Relaxed surfaces of PtB (R-3m)

Miller indices refer to the conventional cell with roughly a = 3.1 Å, c = 17.1 Å. A slab's termination, or an adsorbate's site, needn't be the most stable one. Unless it was free, the lattice is the bulk crystal's, which may come from another functional.

A (0001) slab with OH added as an adsorbate (B16HOPt16), relaxed in r2SCAN with the first 16 atoms held:
34
Lattice="6.158 0 0 -3.079 5.333 0 0 0 23.1908" pbc="T T F"
Pt 0 0 5.94
Pt 3.079 0 5.94
Pt -1.539 2.666 5.94
Pt 1.539 2.666 5.94
B 1.539 0.889 7.032
B 4.618 0.889 7.032
B 0 3.555 7.032
B 3.079 3.555 7.032
B 0 0 8.07
B 3.079 0 8.07
B -1.539 2.666 8.07
B 1.539 2.666 8.07
Pt 1.539 0.889 9.172
Pt 4.618 0.889 9.172
Pt 0 3.555 9.172
Pt 3.079 3.555 9.172
Pt 0.007 1.774 11.52
Pt 3.072 1.774 11.52
Pt -1.539 4.452 11.52
Pt 1.539 4.444 11.565
B -1.539 2.666 12.585
B 1.539 2.673 12.666
B 0.005 5.33 12.666
B 3.074 5.33 12.666
B 0.022 1.765 13.65
B 3.057 1.765 13.65
B 1.539 4.444 13.713
B -1.539 4.47 13.65
Pt -1.539 2.666 14.695
Pt 1.539 2.697 14.791
Pt 0.026 5.318 14.791
Pt 3.053 5.318 14.791
O 1.539 0.889 16.257
H 1.539 0.889 17.218

A (0001) slab with OH added as an adsorbate (B16HOPt16), relaxed in r2SCAN with the first 16 atoms held:
34
Lattice="6.158 0 0 -3.079 5.333 0 0 0 23.1908" pbc="T T F"
Pt 0 0 5.94
Pt 3.079 0 5.94
Pt -1.539 2.666 5.94
Pt 1.539 2.666 5.94
B 1.539 0.889 7.032
B 4.618 0.889 7.032
B 0 3.555 7.032
B 3.079 3.555 7.032
B 0 0 8.07
B 3.079 0 8.07
B -1.539 2.666 8.07
B 1.539 2.666 8.07
Pt 1.539 0.889 9.172
Pt 4.618 0.889 9.172
Pt 0 3.555 9.172
Pt 3.079 3.555 9.172
Pt 0.005 1.794 11.51
Pt 3.055 1.764 11.536
Pt -1.523 4.441 11.51
Pt 1.53 4.438 11.574
B 0.013 0.008 12.582
B 4.609 2.661 12.589
B 1.521 2.677 12.696
B 0 5.312 12.696
B 0.006 1.744 13.645
B 3.107 1.794 13.644
B -1.566 4.466 13.645
B 1.395 4.361 13.732
Pt -1.507 2.685 14.71
Pt 2.97 5.27 14.698
Pt 3.031 0.046 14.826
Pt 1.556 2.602 14.826
O 2.191 1.265 16.49
H 1.497 0.864 17.024

A (0001) slab with OH added as an adsorbate (B16HOPt16), relaxed in r2SCAN with the first 16 atoms held:
34
Lattice="6.158 0 0 -3.079 5.333 0 0 0 23.1908" pbc="T T F"
Pt 0 0 5.94
Pt 3.079 0 5.94
Pt -1.539 2.666 5.94
Pt 1.539 2.666 5.94
B 1.539 0.889 7.032
B 4.618 0.889 7.032
B 0 3.555 7.032
B 3.079 3.555 7.032
B 0 0 8.07
B 3.079 0 8.07
B -1.539 2.666 8.07
B 1.539 2.666 8.07
Pt 1.539 0.889 9.172
Pt 4.618 0.889 9.172
Pt 0 3.555 9.172
Pt 3.079 3.555 9.172
Pt 3.079 1.772 11.435
Pt 0 1.769 11.566
Pt -1.543 4.439 11.576
Pt 1.543 4.439 11.576
B 3.079 0.05 12.616
B 1.59 2.632 12.613
B 4.568 2.632 12.613
B 3.079 5.325 12.766
B 3.079 1.779 13.619
B 0 1.701 13.682
B -1.617 4.483 13.698
B 1.617 4.483 13.698
Pt -1.477 2.695 14.721
Pt 1.477 2.695 14.721
Pt 0 5.266 14.721
Pt 0 0.007 14.973
O 0 0 16.958
H 0 0.894 17.317
